Relaxed structures: FrBrCl

Hydrostatic pressure was applied to FrBrCl. The atoms and the lattice relaxed at each pressure.

FrBrCl (C2/m), at 1 GPa, relaxed in r2SCAN:
{"group": "C2/m", "cell": {"a": 21.786, "b": 4.775, "c": 4.775, "beta": 102.65}, "sites": [["Br", "4i", 0.0575, 0.5, 0.5576], ["Cl", "4i", 0.1897, 0.5, 0.6902], ["Fr", "4i", 0.1484, 0, 0.1489]]}

FrBrCl (C2/m), at 1 GPa, relaxed in PBEsol:
{"group": "C2/m", "cell": {"a": 21.394, "b": 4.7, "c": 4.7, "beta": 102.68}, "sites": [["Br", "4i", 0.0587, 0.5, 0.5591], ["Cl", "4i", 0.1902, 0.5, 0.6909], ["Fr", "4i", 0.1478, 0, 0.1485]]}

FrBrCl (C2/m), at 2 GPa, relaxed in r2SCAN:
{"group": "C2/m", "cell": {"a": 21.409, "b": 4.677, "c": 4.677, "beta": 102.61}, "sites": [["Br", "4i", 0.0585, 0.5, 0.5585], ["Cl", "4i", 0.1919, 0.5, 0.6925], ["Fr", "4i", 0.1462, 0, 0.1467]]}

FrBrCl (C2/m), at 2 GPa, relaxed in PBEsol:
{"group": "C2/m", "cell": {"a": 21.039, "b": 4.604, "c": 4.604, "beta": 102.63}, "sites": [["Br", "4i", 0.0596, 0.5, 0.5592], ["Cl", "4i", 0.1924, 0.5, 0.6916], ["Fr", "4i", 0.1457, 0, 0.145]]}

FrBrCl (C2/m), at 3 GPa, relaxed in r2SCAN:
{"group": "C2/m", "cell": {"a": 21.128, "b": 4.602, "c": 4.601, "beta": 102.58}, "sites": [["Br", "4i", 0.0591, 0.5, 0.5595], ["Cl", "4i", 0.1934, 0.5, 0.6949], ["Fr", "4i", 0.1446, 0, 0.146]]}

FrBrCl (C2/m), at 3 GPa, relaxed in PBEsol:
{"group": "C2/m", "cell": {"a": 20.772, "b": 4.531, "c": 4.531, "beta": 102.57}, "sites": [["Br", "4i", 0.0601, 0.5, 0.5598], ["Cl", "4i", 0.194, 0.5, 0.6932], ["Fr", "4i", 0.1442, 0, 0.1435]]}

FrBrCl (C2/m), at 4 GPa, relaxed in r2SCAN:
{"group": "C2/m", "cell": {"a": 20.9, "b": 4.54, "c": 4.539, "beta": 102.51}, "sites": [["Br", "4i", 0.0595, 0.5, 0.5599], ["Cl", "4i", 0.1947, 0.5, 0.6949], ["Fr", "4i", 0.1434, 0, 0.1437]]}

FrBrCl (C2/m), at 4 GPa, relaxed in PBEsol:
{"group": "C2/m", "cell": {"a": 20.561, "b": 4.471, "c": 4.471, "beta": 102.53}, "sites": [["Br", "4i", 0.0605, 0.5, 0.5601], ["Cl", "4i", 0.1953, 0.5, 0.6943], ["Fr", "4i", 0.1431, 0, 0.1422]]}
